Relaxed surfaces of NaGdCu2P2 (P-3m1)

Miller indices refer to the conventional cell with roughly a = 4.0 Å, c = 8.0 Å. A slab's termination, or an adsorbate's site, needn't be the most stable one. Unless it was free, the lattice is the bulk crystal's, which may come from another functional.

A (0001) slab with Cl added as an adsorbate (1 Cl, 16 Cu, 8 Gd, 8 Na and 16 P atoms, net moment 55.9 μB), relaxed in RPBE with the first 26 atoms held:
49
Lattice="4.0472 7.01 0 -4.0472 7.01 0 0 0 31.6745" pbc="T T F"
Na 0 6.967 6.831
Na 0 13.977 6.831
Cu 0 2.375 8.488
Cu 0 9.385 8.488
Cu -2.024 5.811 8.563
Cu 2.024 5.811 8.563
P -2.024 8.175 8.608
P 2.024 8.175 8.608
P 0 4.683 8.739
P 0 11.693 8.739
Gd 0 0.008 10.532
Gd 0 7.018 10.532
Gd -2.024 10.509 10.495
Gd 2.024 10.509 10.495
P 0 2.337 12.346
P -2.024 5.844 12.348
P 2.024 5.844 12.348
P 0 9.347 12.346
Cu 0 4.671 12.48
Cu -2.024 8.182 12.495
Cu 2.024 8.182 12.495
Cu 0 11.681 12.48
Na -2.024 3.521 14.586
Na 2.024 3.521 14.586
Na 0 6.994 14.588
Na 0 14.004 14.588
Cu 0 2.34 16.666
Cu -2.022 5.844 16.68
Cu 2.022 5.844 16.68
Cu 0 9.348 16.66
P 0 4.675 16.783
P -2.022 8.182 16.782
P 2.022 8.182 16.782
P 0 11.682 16.773
Gd 0 0.009 18.678
Gd 0 7.025 18.69
Gd -2.022 10.51 18.68
Gd 2.022 10.51 18.68
P 0 2.342 20.424
P -2.03 5.838 20.385
P 2.03 5.838 20.385
P 0 9.363 20.533
Cu 0 4.704 20.631
Cu -2.025 8.158 20.692
Cu 2.025 8.158 20.692
Cu 0 11.706 20.663
Na -1.9 3.569 22.765
Na 1.9 3.569 22.765
Cl 0 4.048 24.41

A (0001) slab (16 Cu, 8 Gd, 8 Na and 16 P atoms, net moment 56.2 μB), relaxed in RPBE with the first 26 atoms held:
48
Lattice="4.0472 7.01 0 -4.0472 7.01 0 0 0 31.6745" pbc="T T F"
Na 0 6.967 6.831
Na 0 13.977 6.831
Cu 0 2.375 8.488
Cu 0 9.385 8.488
Cu -2.024 5.811 8.563
Cu 2.024 5.811 8.563
P -2.024 8.175 8.608
P 2.024 8.175 8.608
P 0 4.683 8.739
P 0 11.693 8.739
Gd 0 0.008 10.532
Gd 0 7.018 10.532
Gd -2.024 10.509 10.495
Gd 2.024 10.509 10.495
P 0 2.337 12.346
P -2.024 5.844 12.348
P 2.024 5.844 12.348
P 0 9.347 12.346
Cu 0 4.671 12.48
Cu -2.024 8.182 12.495
Cu 2.024 8.182 12.495
Cu 0 11.681 12.48
Na -2.024 3.521 14.586
Na 2.024 3.521 14.586
Na 0 6.994 14.588
Na 0 14.004 14.588
Cu 0 2.333 16.672
Cu -2.024 5.845 16.689
Cu 2.024 5.845 16.689
Cu 0 9.343 16.672
P 0 4.672 16.82
P -2.024 8.179 16.819
P 2.024 8.179 16.819
P 0 11.682 16.819
Gd -2.023 10.507 18.633
Gd 2.023 10.507 18.633
Gd 0 0.006 18.671
Gd 0 7.016 18.671
P -2.023 5.834 20.425
P 2.023 5.834 20.425
P 0 9.349 20.549
P 0 2.34 20.554
Cu 0 4.703 20.6
Cu 0 11.714 20.601
Cu -2.024 8.141 20.676
Cu 2.024 8.141 20.676
Na -2.024 3.55 22.329
Na 2.024 3.55 22.329
